Relaxed structures: Ba2SeH2

A uniaxial stress strained Ba2SeH2 along [100]. Positive strain is tensile. Indices refer to the conventional cell of the ordered crystal (I4/mmm). The atoms and the rest of the lattice relaxed, so that the only stress is the imposed one.

Ba2SeH2 (I4/mmm), relaxed in PBEsol (VASP):
{"group": "I4/mmm", "cell": {"a": 4.127, "c": 13.591}, "sites": [["Ba", "4e", 0, 0, 0.3666], ["H", "4d", 0, 0.5, 0.25], ["Se", "2a", 0, 0, 0]]}

Ba2SeH2 (I4/mmm), -1.6% uniaxial strain along [100], relaxed in HSE06 (VASP):
{"group": "Immm", "cell": {"a": 4.115, "b": 4.188, "c": 13.888}, "sites": [["Ba", "4i", 0, 0, 0.366], ["H", "4j", 0, 0.5, 0.2509], ["Se", "2a", 0, 0, 0]]}

Ba2SeH2 (I4/mmm), -1.6% uniaxial strain along [100], relaxed in PBEsol (VASP):
{"group": "Immm", "cell": {"a": 4.061, "b": 4.134, "c": 13.662}, "sites": [["Ba", "4i", 0, 0, 0.367], ["H", "4j", 0, 0.5, 0.2511], ["Se", "2a", 0, 0, 0]]}

Ba2SeH2 (I4/mmm), -1.6% uniaxial strain along [100], relaxed in r2SCAN (VASP):
{"group": "Immm", "cell": {"a": 4.128, "b": 4.201, "c": 13.87}, "sites": [["Ba", "4i", 0, 0, 0.3662], ["H", "4j", 0, 0.5, 0.251], ["Se", "2a", 0, 0, 0]]}

Ba2SeH2 (I4/mmm), -0.8% uniaxial strain along [100], relaxed in HSE06 (VASP):
{"group": "Immm", "cell": {"a": 4.149, "b": 4.185, "c": 13.856}, "sites": [["Ba", "4i", 0, 0, 0.3658], ["H", "4j", 0, 0.5, 0.2504], ["Se", "2a", 0, 0, 0]]}

Ba2SeH2 (I4/mmm), -0.8% uniaxial strain along [100], relaxed in PBEsol (VASP):
{"group": "Immm", "cell": {"a": 4.094, "b": 4.131, "c": 13.627}, "sites": [["Ba", "4i", 0, 0, 0.3668], ["H", "4j", 0, 0.5, 0.2505], ["Se", "2a", 0, 0, 0]]}

Ba2SeH2 (I4/mmm), -0.8% uniaxial strain along [100], relaxed in r2SCAN (VASP):
{"group": "Immm", "cell": {"a": 4.162, "b": 4.198, "c": 13.837}, "sites": [["Ba", "4i", 0, 0, 0.3661], ["H", "4j", 0, 0.5, 0.2505], ["Se", "2a", 0, 0, 0]]}

Ba2SeH2 (I4/mmm), +0.8% uniaxial strain along [100], relaxed in HSE06 (VASP):
{"group": "Immm", "cell": {"a": 4.18, "b": 4.216, "c": 13.794}, "sites": [["Ba", "4i", 0, 0, 0.3655], ["H", "4j", 0, 0.5, 0.2504], ["Se", "2a", 0, 0, 0]]}

Ba2SeH2 (I4/mmm), +0.8% uniaxial strain along [100], relaxed in PBEsol (VASP):
{"group": "Immm", "cell": {"a": 4.124, "b": 4.16, "c": 13.555}, "sites": [["Ba", "4i", 0, 0, 0.3665], ["H", "4j", 0, 0.5, 0.2505], ["Se", "2a", 0, 0, 0]]}

Ba2SeH2 (I4/mmm), +0.8% uniaxial strain along [100], relaxed in r2SCAN (VASP):
{"group": "Immm", "cell": {"a": 4.193, "b": 4.229, "c": 13.769}, "sites": [["Ba", "4i", 0, 0, 0.3657], ["H", "4j", 0, 0.5, 0.2504], ["Se", "2a", 0, 0, 0]]}

Ba2SeH2 (I4/mmm), +1.6% uniaxial strain along [100], relaxed in HSE06 (VASP):
{"group": "Immm", "cell": {"a": 4.178, "b": 4.249, "c": 13.763}, "sites": [["Ba", "4i", 0, 0, 0.3653], ["H", "4j", 0, 0.5, 0.2508], ["Se", "2a", 0, 0, 0]]}

Ba2SeH2 (I4/mmm), +1.6% uniaxial strain along [100], relaxed in PBEsol (VASP):
{"group": "Immm", "cell": {"a": 4.122, "b": 4.193, "c": 13.519}, "sites": [["Ba", "4i", 0, 0, 0.3663], ["H", "4j", 0, 0.5, 0.251], ["Se", "2a", 0, 0, 0]]}

Ba2SeH2 (I4/mmm), +1.6% uniaxial strain along [100], relaxed in r2SCAN (VASP):
{"group": "Immm", "cell": {"a": 4.19, "b": 4.263, "c": 13.736}, "sites": [["Ba", "4i", 0, 0, 0.3656], ["H", "4j", 0, 0.5, 0.2509], ["Se", "2a", 0, 0, 0]]}

Ba2SeH2 (I4/mmm), +1.6% uniaxial strain along [100], other dimensions held, relaxed in HSE06 (VASP):
{"group": "Immm", "cell": {"a": 4.182, "b": 4.249, "c": 13.828}, "sites": [["Ba", "4i", 0, 0, 0.3653], ["H", "4j", 0, 0.5, 0.2508], ["Se", "2a", 0, 0, 0]]}

Ba2SeH2 (I4/mmm), +1.6% uniaxial strain along [100], other dimensions held, relaxed in PBEsol (VASP):
{"group": "Immm", "cell": {"a": 4.127, "b": 4.193, "c": 13.592}, "sites": [["Ba", "4i", 0, 0, 0.3663], ["H", "4j", 0, 0.5, 0.2509], ["Se", "2a", 0, 0, 0]]}

Ba2SeH2 (I4/mmm), +1.6% uniaxial strain along [100], other dimensions held, relaxed in r2SCAN (VASP):
{"group": "Immm", "cell": {"a": 4.196, "b": 4.263, "c": 13.801}, "sites": [["Ba", "4i", 0, 0, 0.3656], ["H", "4j", 0, 0.5, 0.2508], ["Se", "2a", 0, 0, 0]]}
